Relaxed crystal structures

HgHfS2 (R-3m), relaxed in r2SCAN+rVV10:
{"group": "R-3m", "cell": {"a": 3.595, "c": 26.168}, "sites": [["Hg", "3a", 0, 0, 0], ["Hf", "3b", 0, 0, 0.5], ["S", "6c", 0, 0, 0.2224]]}

HgTl2S (R-3m), no spin, relaxed in r2SCAN+rVV10:
{"group": "R-3m", "cell": {"a": 4.128, "c": 23.576}, "sites": [["Hg", "3a", 0, 0, 0], ["S", "3b", 0, 0, 0.5], ["Tl", "6c", 0, 0, 0.237]]}

BiAuTe2 (R-3m), relaxed in r2SCAN+rVV10:
{"group": "R-3m", "cell": {"a": 4.324, "c": 20.813}, "sites": [["Au", "3a", 0, 0, 0], ["Bi", "3b", 0, 0, 0.5], ["Te", "6c", 0, 0, 0.2591]]}

Ba2AuAs (R-3m), no spin, relaxed in r2SCAN+rVV10:
{"group": "R-3m", "cell": {"a": 4.801, "c": 22.182}, "sites": [["Au", "3a", 0, 0, 0], ["As", "3b", 0, 0, 0.5], ["Ba", "6c", 0, 0, 0.2432]]}

Sr2AuBi (Fm-3m), no spin, relaxed in r2SCAN+rVV10:
{"group": "Fm-3m", "cell": {"a": 7.908}, "sites": [["Sr", "8c", 0.25, 0.25, 0.25], ["Au", "4a", 0, 0, 0], ["Bi", "4b", 0.5, 0.5, 0.5]]}
